Relaxed point defects in Ta4NbC4 (I4/m)

Each is one defect in a periodic cell, named by the atoms that it adds and removes. Nearby atoms may have rearranged, and its site needn't be the most stable one. Unless it was free, the lattice is the bulk crystal's, which may come from another functional.

Cu in place of one Ta atom (C32CuNb8Ta31), relaxed in r2SCAN:
72
Lattice="-6.9928 6.9928 0 6.9928 0 8.9498 13.9856 13.9856 17.8996" pbc="T T T"
C -1.383 4.176 2.23
Ta -4.854 7.772 2.21
Ta 1.342 2.728 4.507
C 0.689 4.884 4.471
C -2.11 6.306 4.474
Nb -0.003 6.997 4.48
Ta -2.741 8.338 4.48
C 4.181 1.384 6.717
Nb 3.5 3.49 6.714
Ta 0.767 4.838 6.717
C 2.805 5.608 6.716
Ta 2.139 7.772 6.742
C -1.383 11.168 6.722
Ta -0.754 9.138 6.768
C 6.255 2.096 8.951
Ta 5.7 4.233 8.951
Ta 2.755 5.613 8.951
C 4.88 6.297 8.951
Nb 0.019 7.048 8.951
C 2.113 7.657 8.951
Ta 4.248 8.317 8.951
Cu 1.902 9.924 8.952
C 0.682 11.903 8.951
C 8.38 2.798 11.206
Ta 7.764 4.786 11.172
Ta 4.829 6.226 11.184
C 4.175 8.379 11.182
Ta 6.215 9.155 11.188
Nb 3.484 10.486 11.199
C 5.601 11.182 11.191
C 2.802 12.598 11.184
Ta 2.151 14.75 11.19
Ta 9.724 5.658 13.428
C 9.096 7.681 13.43
C 6.305 9.102 13.427
Ta 8.335 9.72 13.395
Ta 5.661 11.25 13.435
C 7.681 11.877 13.431
C 4.883 13.299 13.428
Ta 4.252 15.331 13.422
C 8.38 9.791 15.646
Ta 11.821 6.226 15.668
C 11.168 8.378 15.67
Nb 10.477 10.487 15.652
Ta 7.764 11.779 15.68
C 9.795 12.598 15.668
Ta 9.143 14.75 15.663
Ta 6.215 16.147 15.664
C 5.6 18.174 15.661
Nb 13.961 7.03 17.901
C 13.287 9.115 17.901
Ta 12.643 11.271 17.901
Ta 9.69 12.662 17.901
C 11.865 13.306 17.901
C 9.076 14.678 17.901
Ta 11.201 15.306 17.901
Ta 8.325 16.724 17.901
C 7.68 18.883 17.901
C 15.362 9.803 20.134
Ta 14.752 11.83 20.135
Ta 11.823 13.225 20.136
C 11.174 15.369 20.135
Ta 13.232 16.131 20.084
Nb 10.492 17.476 20.139
C 9.798 19.594 20.136
Ta 16.716 12.651 22.373
Nb 13.982 13.99 22.372
C 16.089 14.673 22.372
C 13.298 16.094 22.374
Ta 12.654 18.243 22.367
Ta 18.816 13.225 24.615
C 15.362 16.795 24.617

Cu in place of one Nb atom (C32CuNb7Ta32), relaxed in r2SCAN:
72
Lattice="-6.9928 6.9928 0 6.9928 0 8.9498 13.9856 13.9856 17.8996" pbc="T T T"
Cu 0 0 0
C -1.39 4.194 2.245
Ta -4.815 7.764 2.204
Ta 1.342 2.74 4.473
C 0.69 4.879 4.484
C -2.114 6.303 4.484
Nb 0 6.993 4.54
Ta -2.74 8.335 4.477
C 4.189 1.383 6.72
Nb 3.496 3.496 6.725
Ta 0.771 4.815 6.746
C 2.803 5.61 6.72
Ta 2.178 7.764 6.746
Ta -0.771 9.171 6.746
C -1.39 11.187 6.705
C 6.302 2.103 8.95
Ta 5.645 4.301 8.95
Ta 2.716 5.67 8.95
C 4.884 6.313 8.95
Nb 6.993 6.993 8.95
C 2.103 7.684 8.95
Ta 4.301 8.34 8.95
Ta 1.323 9.709 8.95
C 0.68 11.877 8.95
C 8.376 2.803 11.18
Ta 7.749 4.836 11.199
Ta 4.836 6.237 11.199
C 4.194 8.383 11.195
Ta 6.237 9.149 11.199
Nb 3.496 10.489 11.175
C 5.61 11.182 11.18
C 2.799 12.596 11.195
Ta 2.156 14.742 11.199
Ta 9.733 5.65 13.427
C 9.106 7.683 13.434
C 6.303 9.106 13.434
Ta 8.335 9.733 13.427
Ta 5.65 11.246 13.423
C 7.683 11.872 13.416
C 4.879 13.296 13.416
Ta 4.253 15.328 13.423
Ta 11.829 6.237 15.65
C 11.187 8.383 15.654
C 8.376 9.796 15.67
Nb 10.489 10.489 15.675
Ta 7.749 11.829 15.65
C 9.792 12.596 15.654
Ta 9.149 14.742 15.65
Ta 6.237 16.142 15.65
C 5.61 18.175 15.67
C 13.305 9.102 17.9
Ta 12.663 11.27 17.9
Ta 9.685 12.638 17.9
C 11.882 13.294 17.9
C 9.102 14.666 17.9
Ta 11.27 15.308 17.9
Ta 8.34 16.678 17.9
C 7.684 18.875 17.9
C 15.375 9.792 20.145
Ta 14.757 11.808 20.104
Ta 11.808 13.214 20.104
C 11.182 15.369 20.13
Ta 13.214 16.164 20.104
Nb 10.489 17.482 20.125
C 9.796 19.595 20.13
Nb 13.986 13.986 22.31
Ta 16.725 12.643 22.373
C 16.099 14.675 22.365
C 13.296 16.099 22.365
Ta 12.643 18.239 22.377
Ta 18.8 13.214 24.646
C 15.375 16.784 24.604

Cu in place of one C atom (C31CuNb8Ta32), relaxed in r2SCAN:
72
Lattice="-6.9928 6.9928 0 6.9928 0 8.9498 13.9856 13.9856 17.8996" pbc="T T T"
C -1.381 4.191 2.25
Ta -4.832 7.74 2.255
Ta 1.342 2.717 4.493
C 0.699 4.865 4.512
C -2.105 6.302 4.471
Nb 0.004 6.99 4.482
Ta -2.728 8.332 4.472
C 4.189 1.384 6.703
Nb 3.493 3.491 6.712
Ta 0.757 4.84 6.712
C 2.815 5.603 6.711
Ta 2.161 7.74 6.698
Ta -0.755 9.166 6.718
C -1.38 11.184 6.703
C 6.308 2.094 8.951
Ta 5.446 4.194 8.951
Ta 2.737 5.642 8.951
C 4.873 6.314 8.951
C 2.11 7.645 8.951
Ta 4.235 8.356 8.951
Ta 1.38 9.598 8.951
Cu 0.685 11.903 8.951
C 8.388 2.802 11.205
Ta 4.851 6.227 11.182
C 4.184 8.381 11.2
Ta 6.229 9.145 11.201
Nb 3.495 10.496 11.151
C 5.609 11.183 11.19
C 2.82 12.609 11.201
Ta 2.15 14.743 11.181
Ta 7.778 4.832 11.337
Ta 9.755 5.661 13.439
C 9.116 7.681 13.427
C 6.306 9.099 13.426
Ta 8.335 9.71 13.409
Ta 5.644 11.243 13.414
C 7.692 11.858 13.391
C 4.887 13.295 13.431
Ta 4.265 15.325 13.43
Ta 7.778 11.825 15.515
C 8.388 9.795 15.647
Ta 11.844 6.227 15.67
C 11.177 8.381 15.652
Nb 10.489 10.496 15.701
C 9.813 12.609 15.651
Ta 9.143 14.744 15.671
Ta 6.228 16.138 15.651
C 5.609 18.175 15.662
Nb 13.929 7.161 17.9
C 13.289 9.146 17.901
Ta 12.647 11.25 17.901
Ta 9.889 12.705 17.901
C 11.914 13.336 17.901
Nb 13.985 13.966 17.901
C 9.111 14.69 17.901
Ta 11.241 15.375 17.901
Ta 8.349 16.751 17.901
C 7.681 18.873 17.901
C 15.373 9.802 20.141
Ta 14.742 11.833 20.14
Ta 11.843 13.239 20.149
C 11.182 15.37 20.149
Ta 13.23 16.158 20.135
Nb 10.486 17.476 20.14
C 9.807 19.589 20.141
Ta 16.747 12.654 22.363
Nb 13.99 13.983 22.37
C 16.109 14.673 22.374
C 13.299 16.092 22.375
Ta 12.637 18.236 22.388
Ta 18.836 13.239 24.602
C 15.373 16.795 24.611

Rh in place of one Ta atom (C32Nb8RhTa31), relaxed in r2SCAN:
72
Lattice="-6.9928 6.9928 0 6.9928 0 8.9498 13.9856 13.9856 17.8996" pbc="T T T"
C -1.38 4.179 2.235
Ta -4.844 7.748 2.229
Ta 1.352 2.73 4.503
C 0.695 4.879 4.468
C -2.107 6.302 4.472
Nb 0 6.995 4.479
Ta -2.744 8.335 4.471
C 4.187 1.384 6.713
Nb 3.5 3.497 6.718
Ta 0.761 4.841 6.717
C 2.803 5.609 6.711
Ta 2.148 7.748 6.721
Ta -0.767 9.135 6.741
C -1.38 11.172 6.715
C 6.297 2.108 8.95
Ta 5.677 4.232 8.95
Ta 2.746 5.621 8.95
C 4.883 6.305 8.95
Nb 0.008 7.035 8.95
C 2.124 7.686 8.95
Ta 4.233 8.331 8.95
Rh 1.465 9.835 8.95
C 0.693 11.9 8.95
Nb 3.479 10.486 11.149
C 8.383 2.804 11.166
Ta 7.757 4.806 11.186
Ta 4.833 6.226 11.182
C 4.176 8.378 11.177
Ta 6.22 9.15 11.19
C 5.6 11.18 11.191
C 2.802 12.597 11.177
Ta 2.157 14.743 11.191
Ta 9.732 5.646 13.417
C 9.102 7.681 13.432
C 6.309 9.099 13.424
Ta 8.345 9.722 13.397
Ta 5.663 11.245 13.431
C 7.688 11.871 13.432
C 4.886 13.295 13.428
Ta 4.249 15.328 13.429
Ta 11.825 6.226 15.667
C 11.169 8.378 15.673
C 8.383 9.796 15.683
Nb 10.472 10.486 15.7
Ta 7.757 11.798 15.664
C 9.795 12.597 15.673
Ta 9.149 14.743 15.659
Ta 6.22 16.143 15.659
C 5.6 18.172 15.659
Nb 13.965 7.033 17.9
C 13.302 9.098 17.9
Ta 12.634 11.249 17.9
Ta 9.713 12.648 17.9
C 11.878 13.304 17.9
C 9.096 14.673 17.9
Ta 11.194 15.316 17.9
Ta 8.339 16.734 17.9
C 7.685 18.889 17.9
C 15.364 9.8 20.144
Ta 14.746 11.834 20.132
Ta 11.83 13.225 20.135
C 11.179 15.369 20.136
Ta 13.218 16.128 20.109
Nb 10.492 17.483 20.131
C 9.795 19.595 20.138
Ta 16.725 12.639 22.382
Nb 13.986 13.987 22.371
C 16.095 14.674 22.367
C 13.301 16.092 22.375
Ta 12.656 18.238 22.369
Ta 18.823 13.225 24.614
C 15.364 16.792 24.605

Rh in place of one Nb atom (C32Nb7RhTa32), relaxed in r2SCAN:
72
Lattice="-6.9928 6.9928 0 6.9928 0 8.9498 13.9856 13.9856 17.8996" pbc="T T T"
Rh 0 0 0
C -1.386 4.188 2.241
Ta -4.828 7.761 2.221
Ta 1.345 2.741 4.48
C 0.689 4.882 4.479
C -2.111 6.303 4.479
Nb 0 6.993 4.518
Ta -2.741 8.337 4.469
C 4.196 1.381 6.719
Nb 3.496 3.496 6.728
Ta 0.768 4.828 6.729
C 2.797 5.612 6.719
Ta 2.165 7.761 6.729
Ta -0.768 9.158 6.729
C -1.386 11.181 6.709
C 6.305 2.087 8.95
Ta 5.651 4.296 8.95
Ta 2.713 5.663 8.95
C 4.884 6.301 8.95
Nb 6.993 6.993 8.95
C 2.087 7.681 8.95
Ta 4.296 8.335 8.95
Ta 1.33 9.705 8.95
C 0.692 11.876 8.95
C 8.374 2.797 11.18
Ta 7.752 4.831 11.198
Ta 4.831 6.234 11.198
C 4.188 8.378 11.191
Ta 6.234 9.155 11.198
Nb 3.496 10.489 11.171
C 5.612 11.188 11.18
C 2.805 12.6 11.191
Ta 2.162 14.745 11.198
Ta 9.734 5.648 13.419
C 9.103 7.682 13.429
C 6.303 9.103 13.429
Ta 8.337 9.734 13.419
Ta 5.648 11.245 13.43
C 7.682 11.875 13.421
C 4.882 13.296 13.421
Ta 4.252 15.33 13.43
Ta 11.823 6.234 15.652
C 11.181 8.378 15.659
C 8.374 9.79 15.669
Nb 10.489 10.489 15.678
Ta 7.752 11.823 15.652
C 9.797 12.6 15.659
Ta 9.155 14.745 15.652
Ta 6.234 16.148 15.652
C 5.612 18.181 15.669
C 13.294 9.102 17.9
Ta 12.656 11.273 17.9
Ta 9.69 12.644 17.9
C 11.898 13.297 17.9
C 9.102 14.677 17.9
Ta 11.273 15.315 17.9
Ta 8.335 16.683 17.9
C 7.681 18.891 17.9
C 15.371 9.797 20.141
Ta 14.753 11.82 20.121
Ta 11.82 13.218 20.121
C 11.188 15.366 20.13
Ta 13.218 16.151 20.121
Nb 10.489 17.482 20.121
C 9.79 19.598 20.13
Nb 13.986 13.986 22.332
Ta 16.727 12.641 22.38
C 16.096 14.675 22.371
C 13.296 16.096 22.371
Ta 12.641 18.237 22.369
Ta 18.813 13.218 24.628
C 15.371 16.79 24.608

Rh in place of one C atom (C31Nb8RhTa32), relaxed in r2SCAN:
72
Lattice="-6.9928 6.9928 0 6.9928 0 8.9498 13.9856 13.9856 17.8996" pbc="T T T"
C -1.359 4.174 2.226
Ta -4.815 7.746 2.249
Ta 1.351 2.718 4.496
C 0.709 4.868 4.519
C -2.088 6.295 4.459
Ta -2.712 8.315 4.463
C 4.196 1.361 6.683
Nb 3.5 3.481 6.665
Ta 0.764 4.849 6.7
C 2.823 5.611 6.702
Ta 2.177 7.746 6.701
Ta -0.742 9.148 6.726
C -1.359 11.167 6.724
C 6.297 2.097 8.95
Ta 4.987 3.932 8.95
Ta 2.707 5.674 8.95
C 4.917 6.288 8.95
C 2.106 7.701 8.95
Ta 4.242 8.359 8.95
Ta 1.416 9.683 8.95
Rh 0.056 11.993 8.95
C 8.395 2.79 11.204
Ta 4.868 6.213 11.157
C 4.209 8.373 11.188
Ta 6.244 9.16 11.197
Nb 3.508 10.491 11.168
C 5.622 11.188 11.197
C 2.82 12.606 11.192
Ta 2.157 14.744 11.195
Ta 7.839 4.818 11.344
Ta 9.766 5.668 13.444
Nb 7.009 6.986 13.419
C 9.127 7.681 13.432
C 6.316 9.091 13.427
Ta 8.344 9.711 13.404
Ta 5.662 11.237 13.417
C 7.702 11.861 13.38
C 4.905 13.287 13.44
Nb 7.009 13.979 13.431
Ta 4.281 15.308 13.436
Ta 7.839 11.811 15.505
C 8.395 9.783 15.646
Ta 11.86 6.213 15.692
C 11.202 8.373 15.662
Nb 10.501 10.491 15.681
C 9.813 12.606 15.657
Ta 9.15 14.744 15.654
Ta 6.244 16.152 15.652
C 5.622 18.181 15.653
C 13.287 9.222 17.9
Ta 12.654 11.248 17.9
Ta 9.815 12.622 17.9
C 11.874 13.276 17.9
Nb 13.966 13.982 17.9
Nb 7.064 14.327 17.9
C 9.13 14.691 17.9
Ta 11.213 15.271 17.9
Ta 8.427 16.818 17.9
C 7.682 18.895 17.9
C 15.384 9.814 20.141
Ta 14.749 11.842 20.149
Ta 11.84 13.224 20.148
Ta 13.244 16.14 20.124
C 9.816 19.597 20.147
C 11.189 15.347 20.167
Nb 10.493 17.467 20.185
Ta 16.759 12.661 22.356
C 16.12 14.674 22.367
C 13.309 16.083 22.372
Ta 12.655 18.23 22.382
Ta 18.832 13.224 24.601
C 15.384 16.807 24.608

Ca in place of one Ta atom (C32CaNb8Ta31), relaxed in r2SCAN:
72
Lattice="-6.9928 6.9928 0 6.9928 0 8.9498 13.9856 13.9856 17.8996" pbc="T T T"
C -1.383 4.179 2.236
Ta -4.834 7.743 2.248
Ta 1.331 2.73 4.519
C 0.685 4.882 4.487
C -2.109 6.307 4.474
Nb -0.005 6.991 4.47
Ta -2.737 8.339 4.484
C 4.184 1.385 6.717
Nb 3.501 3.492 6.709
Ta 0.761 4.839 6.713
C 2.81 5.6 6.71
Ta 2.159 7.743 6.702
Ta -0.756 9.143 6.735
C -1.383 11.172 6.714
C 6.254 2.091 8.95
Ta 5.686 4.251 8.95
Ta 2.763 5.577 8.95
C 4.889 6.282 8.95
Nb 0.017 7.001 8.95
C 2.145 7.577 8.95
Ta 4.268 8.281 8.95
Ca 1.511 9.788 8.95
C 0.665 11.971 8.95
Ta 7.756 4.828 11.21
Ta 4.839 6.226 11.191
C 4.181 8.379 11.187
Ta 6.218 9.149 11.183
C 5.604 11.182 11.185
C 2.809 12.601 11.187
Ta 2.15 14.752 11.189
C 8.386 2.806 11.287
Nb 3.503 10.496 11.257
Ta 9.731 5.656 13.432
C 9.097 7.679 13.417
C 6.303 9.099 13.423
Ta 8.324 9.723 13.381
Ta 5.644 11.244 13.425
C 7.677 11.875 13.413
C 4.883 13.3 13.426
Nb 6.987 13.983 13.43
Ta 4.255 15.331 13.415
C 8.386 9.799 15.563
Nb 10.496 10.496 15.593
Ta 7.756 11.821 15.639
Ta 11.832 6.226 15.658
C 11.174 8.379 15.663
C 9.802 12.601 15.663
Ta 9.143 14.752 15.661
Ta 6.218 16.142 15.667
C 5.604 18.175 15.665
Nb 13.966 7.038 17.9
C 13.28 9.129 17.9
Ta 12.629 11.262 17.9
Ta 9.691 12.695 17.9
C 11.864 13.307 17.9
C 9.081 14.694 17.9
Ta 11.22 15.322 17.9
Ta 8.328 16.733 17.9
C 7.676 18.869 17.9
C 15.366 9.804 20.121
Ta 14.746 11.831 20.136
Ta 11.827 13.231 20.135
C 11.177 15.371 20.132
Ta 13.229 16.136 20.114
Nb 10.494 17.478 20.14
C 9.802 19.586 20.14
Ta 16.724 12.649 22.367
C 16.089 14.672 22.383
C 13.296 16.092 22.377
Ta 12.637 18.237 22.374
Ta 18.819 13.231 24.615
C 15.366 16.797 24.628

Ca in place of one Nb atom (C32CaNb7Ta32), relaxed in r2SCAN:
72
Lattice="-6.9928 6.9928 0 6.9928 0 8.9498 13.9856 13.9856 17.8996" pbc="T T T"
Ca 0 0 0
C -1.394 4.207 2.249
Ta -4.781 7.779 2.216
Ta 1.343 2.735 4.459
C 0.69 4.878 4.494
C -2.115 6.303 4.494
Nb 0 6.993 4.541
Ta -2.735 8.336 4.491
C 4.18 1.382 6.714
Nb 3.496 3.496 6.719
Ta 0.786 4.781 6.734
C 2.813 5.611 6.714
Ta 2.212 7.779 6.734
Ta -0.786 9.205 6.734
C -1.394 11.2 6.701
C 6.27 2.197 8.95
Ta 5.628 4.303 8.95
Ta 2.77 5.646 8.95
C 4.889 6.335 8.95
Nb 6.993 6.993 8.95
C 2.197 7.716 8.95
Ta 4.303 8.357 8.95
Ta 1.347 9.763 8.95
C 0.658 11.882 8.95
C 8.374 2.813 11.185
Ta 7.741 4.848 11.205
Ta 4.848 6.244 11.205
C 4.207 8.387 11.199
Ta 6.244 9.138 11.205
Nb 3.496 10.489 11.181
C 5.611 11.173 11.185
C 2.785 12.592 11.199
Ta 2.145 14.734 11.205
Ta 9.728 5.65 13.44
C 9.108 7.683 13.444
C 6.303 9.108 13.444
Ta 8.336 9.728 13.44
Ta 5.65 11.25 13.409
C 7.683 11.871 13.406
C 4.878 13.295 13.406
Ta 4.258 15.329 13.409
Ta 11.84 6.244 15.645
Ta 7.741 11.84 15.645
Ta 9.138 14.734 15.645
Ta 6.244 16.131 15.645
C 11.2 8.387 15.65
C 8.374 9.806 15.664
Nb 10.489 10.489 15.669
C 9.778 12.592 15.65
C 5.611 18.165 15.664
C 13.328 9.097 17.9
Ta 12.639 11.215 17.9
Ta 9.682 12.621 17.9
C 11.789 13.263 17.9
C 9.097 14.643 17.9
Ta 11.215 15.333 17.9
Ta 8.357 16.675 17.9
C 7.716 18.782 17.9
C 15.38 9.778 20.149
Ta 14.772 11.774 20.115
Ta 11.774 13.199 20.115
C 11.173 15.367 20.135
Ta 13.199 16.197 20.115
Nb 10.489 17.482 20.131
C 9.806 19.597 20.135
Nb 13.986 13.986 22.309
Ta 16.721 12.642 22.359
C 16.101 14.676 22.355
C 13.295 16.101 22.355
Ta 12.642 18.243 22.39
Ta 18.766 13.199 24.634
C 15.38 16.771 24.6

Ca in place of one C atom (C31CaNb8Ta32), relaxed in r2SCAN:
72
Lattice="-6.9928 6.9928 0 6.9928 0 8.9498 13.9856 13.9856 17.8996" pbc="T T T"
C -1.328 4.215 2.167
Ta -4.804 7.764 2.257
Ta 1.36 2.725 4.49
C 0.724 4.888 4.528
C -2.079 6.306 4.467
Ta -2.694 8.325 4.479
Nb 3.471 3.476 6.632
C 4.202 1.356 6.687
Ta 0.755 4.852 6.701
C 2.819 5.632 6.698
Ta 2.189 7.764 6.695
Ta -0.727 9.203 6.753
C -1.328 11.208 6.785
C 6.315 2.176 8.951
Ta 4.737 3.922 8.951
Ca 6.827 4.7 8.951
Ta 2.677 5.704 8.951
C 4.917 6.247 8.951
C 2.127 7.699 8.951
Ta 4.281 8.358 8.951
Ta 1.542 9.638 8.951
C 8.417 2.819 11.206
Ta 4.903 6.234 11.153
C 4.219 8.381 11.197
Ta 6.257 9.153 11.21
Nb 3.529 10.493 11.173
C 5.633 11.184 11.199
C 2.849 12.604 11.207
Ta 2.148 14.728 11.192
Ta 7.856 4.867 11.405
Nb 7.013 7.005 13.431
C 9.136 7.697 13.436
C 6.327 9.104 13.444
Ta 8.353 9.718 13.412
Ta 5.66 11.25 13.426
C 7.717 11.881 13.375
C 4.913 13.299 13.435
Ta 4.299 15.318 13.423
Ta 9.783 5.689 13.46
Ta 7.856 11.86 15.447
C 8.417 9.812 15.646
C 9.842 12.604 15.645
Ta 6.257 16.146 15.642
Ta 11.896 6.234 15.699
C 11.212 8.38 15.655
Nb 10.521 10.493 15.679
Ta 9.141 14.728 15.66
C 5.633 18.177 15.653
C 13.33 9.167 17.901
Ta 12.664 11.226 17.901
Ta 9.804 12.614 17.901
C 11.895 13.264 17.901
Nb 13.98 13.991 17.901
Nb 7.031 14.237 17.901
C 9.121 14.678 17.901
Ta 11.209 15.256 17.901
Ta 8.418 16.786 17.901
C 7.684 18.893 17.901
C 15.378 9.805 20.137
Ta 11.853 13.229 20.143
Ta 13.259 16.196 20.099
Ta 14.74 11.845 20.151
C 11.195 15.342 20.165
Nb 10.464 17.461 20.22
C 9.811 19.617 20.154
Ta 16.776 12.682 22.342
Nb 14.006 13.998 22.371
C 16.128 14.689 22.366
C 13.319 16.096 22.358
Ta 12.652 18.242 22.375
Ta 18.846 13.229 24.609
C 15.378 16.798 24.615

As in place of one Ta atom (AsC32Nb8Ta31), relaxed in r2SCAN:
72
Lattice="-6.9928 6.9928 0 6.9928 0 8.9498 13.9856 13.9856 17.8996" pbc="T T T"
C -1.395 4.157 2.241
Ta -4.878 7.738 2.231
Ta 1.303 2.721 4.517
C 0.668 4.881 4.482
C -2.126 6.293 4.477
Nb -0.029 6.985 4.471
Ta -2.754 8.324 4.479
C 4.167 1.382 6.718
Nb 3.485 3.479 6.675
Ta 0.738 4.839 6.725
C 2.792 5.594 6.711
Ta 2.115 7.738 6.719
C -1.395 11.15 6.709
Ta -0.739 9.131 6.766
C 6.249 2.078 8.95
Ta 5.724 4.205 8.95
Ta 2.759 5.557 8.95
C 4.881 6.2 8.95
Nb 0.043 7.06 8.95
C 2.125 7.574 8.95
Ta 4.276 8.218 8.95
As 2.944 10.28 8.95
C 0.651 11.947 8.95
Ta 7.725 4.803 11.202
Ta 4.82 6.206 11.19
C 4.16 8.339 11.194
Ta 6.206 9.139 11.19
C 5.591 11.179 11.181
C 2.773 12.618 11.195
Ta 2.124 14.753 11.188
C 8.343 2.792 11.263
Nb 3.458 10.478 11.309
Ta 9.701 5.665 13.43
C 9.07 7.681 13.424
C 6.278 9.089 13.425
Ta 8.296 9.713 13.383
Ta 5.64 11.239 13.413
C 7.661 11.874 13.418
C 4.866 13.286 13.423
Nb 6.963 13.978 13.428
Ta 4.238 15.317 13.42
Nb 10.451 10.478 15.54
C 8.343 9.784 15.586
Ta 7.725 11.796 15.648
Ta 11.813 6.206 15.659
C 11.153 8.339 15.655
C 9.766 12.618 15.654
Ta 9.117 14.753 15.661
Ta 6.206 16.132 15.659
C 5.591 18.172 15.669
Nb 13.945 7.036 17.9
C 13.261 9.128 17.9
Ta 12.591 11.261 17.9
Ta 9.627 12.734 17.9
C 11.845 13.312 17.9
C 9.05 14.748 17.9
Ta 11.192 15.326 17.9
Ta 8.3 16.742 17.9
C 7.665 18.893 17.9
C 15.34 9.807 20.129
Ta 14.724 11.831 20.125
Ta 11.802 13.238 20.14
C 11.159 15.367 20.132
Ta 13.246 16.124 20.083
C 9.785 19.58 20.138
Nb 10.477 17.465 20.175
Ta 16.694 12.658 22.37
C 16.063 14.674 22.376
C 13.271 16.082 22.374
Ta 12.633 18.232 22.387
Ta 18.795 13.238 24.609
C 15.34 16.8 24.62

As in place of one Nb atom (AsC32Nb7Ta32), relaxed in r2SCAN:
72
Lattice="-6.9928 6.9928 0 6.9928 0 8.9498 13.9856 13.9856 17.8996" pbc="T T T"
Ta -4.811 7.764 2.219
C -1.383 4.197 2.251
Ta 1.343 2.741 4.472
C 0.693 4.88 4.489
C -2.112 6.301 4.487
Ta -2.739 8.333 4.481
Nb 0.001 6.993 4.559
C 4.192 1.38 6.721
Nb 3.502 3.495 6.728
Ta 0.777 4.809 6.745
C 2.806 5.612 6.719
Ta 2.182 7.764 6.734
Ta -0.766 9.172 6.734
C -1.383 11.19 6.701
C 6.315 2.138 8.951
Ta 5.637 4.291 8.951
Ta 2.788 5.598 8.951
C 4.891 6.313 8.951
As 0.074 7.13 8.951
C 2.142 7.681 8.951
Ta 4.294 8.349 8.951
Ta 1.402 9.806 8.951
C 0.677 11.885 8.951
Nb 0.004 13.983 8.952
C 8.375 2.805 11.185
Ta 7.745 4.841 11.204
Ta 4.839 6.24 11.202
C 4.199 8.38 11.2
Ta 6.24 9.151 11.202
Nb 3.495 10.489 11.174
C 5.614 11.182 11.18
C 2.798 12.599 11.202
Ta 2.157 14.739 11.204
Ta 9.735 5.652 13.432
C 9.107 7.684 13.435
C 6.303 9.106 13.434
Ta 8.335 9.734 13.431
Ta 5.653 11.246 13.42
C 7.685 11.872 13.413
C 4.881 13.294 13.415
Ta 4.254 15.326 13.421
Ta 7.745 11.834 15.648
Ta 9.15 14.739 15.648
Ta 6.24 16.144 15.649
Ta 11.832 6.24 15.65
C 11.192 8.38 15.652
C 8.375 9.798 15.667
Nb 10.488 10.489 15.677
C 9.791 12.599 15.65
C 5.614 18.175 15.672
C 13.307 9.098 17.901
Ta 12.632 11.22 17.901
Ta 9.689 12.629 17.901
C 11.845 13.293 17.901
C 9.096 14.662 17.901
Ta 11.199 15.344 17.901
Ta 8.35 16.679 17.901
C 7.693 18.839 17.901
Ta 14.762 11.802 20.107
Ta 11.804 13.213 20.107
C 11.185 15.365 20.131
Ta 13.219 16.165 20.118
Nb 10.495 17.481 20.123
C 9.799 19.598 20.133
C 15.376 9.789 20.15
Nb 13.987 13.986 22.293
Ta 16.728 12.644 22.37
C 16.1 14.677 22.367
C 13.296 16.099 22.368
Ta 12.646 18.239 22.381
Ta 18.797 13.213 24.645
C 15.376 16.782 24.601

As in place of one C atom (AsC31Nb8Ta32), relaxed in r2SCAN:
72
Lattice="-6.9928 6.9928 0 6.9928 0 8.9498 13.9856 13.9856 17.8996" pbc="T T T"
C -1.366 4.188 2.243
Ta -4.83 7.742 2.251
Ta 1.347 2.723 4.501
C 0.692 4.88 4.543
C -2.099 6.3 4.466
Nb 0.003 6.99 4.493
Ta -2.727 8.331 4.472
C 4.189 1.376 6.699
Nb 3.502 3.492 6.713
Ta 0.755 4.84 6.709
C 2.813 5.609 6.708
Ta 2.162 7.742 6.699
Ta -0.753 9.146 6.711
C -1.366 11.181 6.707
C 6.295 2.095 8.95
Ta 5.239 4.098 8.95
Ta 2.727 5.64 8.95
C 4.873 6.313 8.95
C 2.117 7.647 8.95
Ta 4.239 8.349 8.95
Ta 1.379 9.596 8.95
As 0.548 11.9 8.95
C 8.39 2.786 11.203
Ta 4.846 6.235 11.184
C 4.19 8.376 11.19
Ta 6.23 9.153 11.194
Nb 3.509 10.489 11.202
C 5.608 11.186 11.184
C 2.817 12.606 11.191
Ta 2.157 14.751 11.192
Ta 7.794 4.808 11.377
Ta 9.756 5.66 13.439
C 9.113 7.68 13.424
C 6.309 9.095 13.423
Ta 8.34 9.715 13.399
Ta 5.633 11.237 13.419
C 7.685 11.873 13.357
C 4.894 13.293 13.433
Ta 4.266 15.324 13.427
Ta 7.794 11.801 15.472
C 8.39 9.779 15.646
Nb 10.502 10.489 15.647
Ta 11.838 6.235 15.665
C 11.183 8.376 15.659
C 9.81 12.606 15.659
Ta 9.15 14.751 15.657
Ta 6.23 16.146 15.655
C 5.608 18.178 15.665
Nb 13.956 7.214 17.9
C 13.268 9.189 17.9
Ta 12.656 11.25 17.9
Ta 9.877 12.706 17.9
C 11.918 13.312 17.9
Nb 13.977 13.968 17.9
C 9.108 14.699 17.9
Ta 11.236 15.347 17.9
Ta 8.353 16.758 17.9
C 7.681 18.875 17.9
C 15.371 9.804 20.135
Ta 14.741 11.833 20.14
Ta 11.847 13.235 20.142
Ta 13.233 16.139 20.139
Nb 10.495 17.477 20.137
C 9.805 19.595 20.141
C 11.181 15.362 20.151
Ta 16.748 12.653 22.36
Nb 13.989 13.982 22.356
C 16.106 14.673 22.376
C 13.301 16.088 22.377
Ta 12.626 18.23 22.38
Ta 18.84 13.235 24.607
C 15.371 16.796 24.614
